Relaxed structures: CsRbLiInH6

Biaxial strain was applied to CsRbLiInH6 in the (0001) plane. Positive strain is tensile. The atoms and the rest of the lattice relaxed, so that the only stress is the imposed one.

CsRbLiInH6 (P3m1), -1.6% biaxial strain in the (0001) plane, relaxed in r2SCAN:
{"group": "P3m1", "cell": {"a": 6.107, "c": 5.138}, "sites": [["Cs", "1b", "1/3", "2/3", 0.2305], ["H", "3d", 0.1449, 0.2898, 0.7376], ["H", "3d", 0.2897, 0.1449, 0.266], ["In", "1a", 0, 0, 0.5031], ["Li", "1a", 0, 0, 0.0027], ["Rb", "1c", "2/3", "1/3", 0.7528]]}

CsRbLiInH6 (P3m1), -1.6% biaxial strain in the (0001) plane, relaxed in PBEsol:
{"group": "P3m1", "cell": {"a": 5.996, "c": 5.086}, "sites": [["Cs", "1b", "1/3", "2/3", 0.2313], ["H", "3d", 0.1479, 0.2957, 0.7394], ["H", "3d", 0.295, 0.1475, 0.2633], ["In", "1a", 0, 0, 0.5031], ["Li", "1a", 0, 0, 0.0028], ["Rb", "1c", "2/3", "1/3", 0.7549]]}

CsRbLiInH6 (P3m1), -0.8% biaxial strain in the (0001) plane, relaxed in r2SCAN:
{"group": "P3m1", "cell": {"a": 6.157, "c": 5.135}, "sites": [["Cs", "1b", "1/3", "2/3", 0.2322], ["H", "3d", 0.144, 0.288, 0.7377], ["H", "3d", 0.2879, 0.144, 0.2661], ["In", "1a", 0, 0, 0.503], ["Li", "1a", 0, 0, 0.0026], ["Rb", "1c", "2/3", "1/3", 0.7508]]}

CsRbLiInH6 (P3m1), -0.8% biaxial strain in the (0001) plane, relaxed in PBEsol:
{"group": "P3m1", "cell": {"a": 6.045, "c": 5.083}, "sites": [["Cs", "1b", "1/3", "2/3", 0.2331], ["H", "3d", 0.1469, 0.2938, 0.7394], ["H", "3d", 0.2932, 0.1466, 0.2633], ["In", "1a", 0, 0, 0.503], ["Li", "1a", 0, 0, 0.0027], ["Rb", "1c", "2/3", "1/3", 0.753]]}

CsRbLiInH6 (P3m1), +0.8% biaxial strain in the (0001) plane, relaxed in r2SCAN:
{"group": "P3m1", "cell": {"a": 6.256, "c": 5.132}, "sites": [["Cs", "1b", "1/3", "2/3", 0.2354], ["H", "3d", 0.1422, 0.2845, 0.7376], ["H", "3d", 0.2845, 0.1422, 0.2664], ["In", "1a", 0, 0, 0.5031], ["Li", "1a", 0, 0, 0.0026], ["Rb", "1c", "2/3", "1/3", 0.7467]]}

CsRbLiInH6 (P3m1), +0.8% biaxial strain in the (0001) plane, relaxed in PBEsol:
{"group": "P3m1", "cell": {"a": 6.143, "c": 5.079}, "sites": [["Cs", "1b", "1/3", "2/3", 0.2364], ["H", "3d", 0.145, 0.2901, 0.7394], ["H", "3d", 0.2896, 0.1448, 0.2635], ["In", "1a", 0, 0, 0.503], ["Li", "1a", 0, 0, 0.0026], ["Rb", "1c", "2/3", "1/3", 0.7492]]}

CsRbLiInH6 (P3m1), +1.6% biaxial strain in the (0001) plane, relaxed in r2SCAN:
{"group": "P3m1", "cell": {"a": 6.306, "c": 5.132}, "sites": [["Cs", "1b", "1/3", "2/3", 0.2369], ["H", "3d", 0.1414, 0.2827, 0.7376], ["H", "3d", 0.2827, 0.1414, 0.2666], ["In", "1a", 0, 0, 0.5031], ["Li", "1a", 0, 0, 0.0026], ["Rb", "1c", "2/3", "1/3", 0.7446]]}

CsRbLiInH6 (P3m1), +1.6% biaxial strain in the (0001) plane, relaxed in PBEsol:
{"group": "P3m1", "cell": {"a": 6.191, "c": 5.077}, "sites": [["Cs", "1b", "1/3", "2/3", 0.2379], ["H", "3d", 0.1441, 0.2882, 0.7394], ["H", "3d", 0.2878, 0.1439, 0.2636], ["In", "1a", 0, 0, 0.5029], ["Li", "1a", 0, 0, 0.0025], ["Rb", "1c", "2/3", "1/3", 0.7474]]}

CsRbLiInH6 (P3m1), +1.6% biaxial strain in the (0001) plane, other dimensions held, relaxed in r2SCAN:
{"group": "P3m1", "cell": {"a": 6.306, "c": 5.134}, "sites": [["Cs", "1b", "1/3", "2/3", 0.2369], ["H", "3d", 0.1414, 0.2827, 0.7376], ["H", "3d", 0.2827, 0.1414, 0.2667], ["In", "1a", 0, 0, 0.5031], ["Li", "1a", 0, 0, 0.0027], ["Rb", "1c", "2/3", "1/3", 0.7444]]}

CsRbLiInH6 (P3m1), +1.6% biaxial strain in the (0001) plane, other dimensions held, relaxed in PBEsol:
{"group": "P3m1", "cell": {"a": 6.191, "c": 5.081}, "sites": [["Cs", "1b", "1/3", "2/3", 0.2379], ["H", "3d", 0.1441, 0.2882, 0.7393], ["H", "3d", 0.2878, 0.1439, 0.2638], ["In", "1a", 0, 0, 0.503], ["Li", "1a", 0, 0, 0.0026], ["Rb", "1c", "2/3", "1/3", 0.7472]]}
